Relaxed surfaces of Pt6Mg5Tl (P4/nmm)

Miller indices refer to the conventional cell with roughly a = 4.1 Å, c = 23.6 Å. A slab's termination, or an adsorbate's site, needn't be the most stable one. Unless it was free, the lattice is the bulk crystal's, which may come from another functional.

A (001) slab (10 Mg, 12 Pt and 2 Tl atoms), relaxed in RPBE:
24
Lattice="4.2073 0 0 0 4.2073 0 0 0 36.7616" pbc="T T F"
Tl 1.052 1.052 7.195
Pt 3.155 1.052 9.292
Pt 1.052 3.155 9.292
Mg 3.155 3.155 11.046
Mg 1.052 1.052 11.081
Pt 3.155 1.052 12.919
Pt 1.052 3.155 12.919
Mg 1.052 1.052 14.735
Mg 3.155 3.155 14.735
Pt 3.155 1.052 16.556
Pt 1.052 3.155 16.556
Mg 1.052 1.052 18.381
Mg 3.155 3.155 18.381
Pt 3.155 1.052 20.206
Pt 1.052 3.155 20.206
Mg 1.052 1.052 22.027
Mg 3.155 3.155 22.026
Pt 3.155 1.052 23.842
Pt 1.052 3.155 23.842
Mg 1.052 1.052 25.716
Mg 3.155 3.155 25.681
Pt 3.155 1.052 27.47
Pt 1.052 3.155 27.47
Tl 3.155 3.155 29.567

A (001) slab with H added as an adsorbate (1 H, 20 Mg, 24 Pt and 4 Tl atoms), relaxed in RPBE with the first 42 atoms held:
49
Lattice="4.2073 4.2073 0 -4.2073 4.2073 0 0 0 36.7616" pbc="T T F"
Tl 1.052 1.052 5.945
Tl 1.052 5.259 5.945
Pt -1.052 1.052 8.042
Pt -3.155 3.155 8.042
Pt 1.052 3.155 8.042
Pt -1.052 5.259 8.042
Mg 1.052 1.052 9.831
Mg -1.052 3.155 9.796
Mg 3.155 3.155 9.796
Mg 1.052 5.259 9.831
Pt -1.052 1.052 11.669
Pt -3.155 3.155 11.669
Pt 1.052 3.155 11.669
Pt -1.052 5.259 11.669
Mg 1.052 1.052 13.485
Mg -1.052 3.155 13.485
Mg 3.155 3.155 13.485
Mg 1.052 5.259 13.485
Pt -1.052 1.052 15.306
Pt -3.155 3.155 15.306
Pt 1.052 3.155 15.306
Pt -1.052 5.259 15.306
Mg 1.052 1.052 17.131
Mg -1.052 3.155 17.131
Mg 3.155 3.155 17.131
Mg 1.052 5.259 17.131
Pt -1.052 1.052 18.956
Pt -3.155 3.155 18.956
Pt 1.052 3.155 18.956
Pt -1.052 5.259 18.956
Mg 1.052 1.052 20.777
Mg -1.052 3.155 20.776
Mg 3.155 3.155 20.776
Mg 1.052 5.259 20.777
Pt -1.052 1.052 22.592
Pt -3.155 3.155 22.592
Pt 1.052 3.155 22.592
Pt -1.052 5.259 22.592
Mg -1.052 3.155 24.431
Mg 3.155 3.155 24.431
Mg 1.052 1.052 24.466
Mg 1.052 5.259 24.466
Pt -1.014 5.261 26.225
Pt 1.05 7.325 26.225
Pt 1.101 3.206 26.292
Pt 3.105 5.21 26.292
H 0.486 1.618 26.719
Tl -1.165 3.269 28.401
Tl -0.992 7.303 28.409

A (001) slab with H added as an adsorbate (1 H, 20 Mg, 24 Pt and 4 Tl atoms), relaxed in RPBE with the first 42 atoms held:
49
Lattice="4.2073 4.2073 0 -4.2073 4.2073 0 0 0 36.7616" pbc="T T F"
Tl 1.052 1.052 5.945
Tl 1.052 5.259 5.945
Pt -1.052 1.052 8.042
Pt -3.155 3.155 8.042
Pt 1.052 3.155 8.042
Pt -1.052 5.259 8.042
Mg 1.052 1.052 9.831
Mg -1.052 3.155 9.796
Mg 3.155 3.155 9.796
Mg 1.052 5.259 9.831
Pt -1.052 1.052 11.669
Pt -3.155 3.155 11.669
Pt 1.052 3.155 11.669
Pt -1.052 5.259 11.669
Mg 1.052 1.052 13.485
Mg -1.052 3.155 13.485
Mg 3.155 3.155 13.485
Mg 1.052 5.259 13.485
Pt -1.052 1.052 15.306
Pt -3.155 3.155 15.306
Pt 1.052 3.155 15.306
Pt -1.052 5.259 15.306
Mg 1.052 1.052 17.131
Mg -1.052 3.155 17.131
Mg 3.155 3.155 17.131
Mg 1.052 5.259 17.131
Pt -1.052 1.052 18.956
Pt -3.155 3.155 18.956
Pt 1.052 3.155 18.956
Pt -1.052 5.259 18.956
Mg 1.052 1.052 20.777
Mg -1.052 3.155 20.776
Mg 3.155 3.155 20.776
Mg 1.052 5.259 20.777
Pt -1.052 1.052 22.592
Pt -3.155 3.155 22.592
Pt 1.052 3.155 22.592
Pt -1.052 5.259 22.592
Mg -1.052 3.155 24.431
Mg 3.155 3.155 24.431
Mg 1.052 1.052 24.466
Mg 1.052 5.259 24.466
Pt 1.052 7.322 26.234
Pt 1.052 3.192 26.315
Pt -1.049 5.246 26.266
Pt 3.152 5.246 26.266
H 1.052 1.499 26.617
Tl -1.126 3.162 28.398
Tl -0.978 7.369 28.398
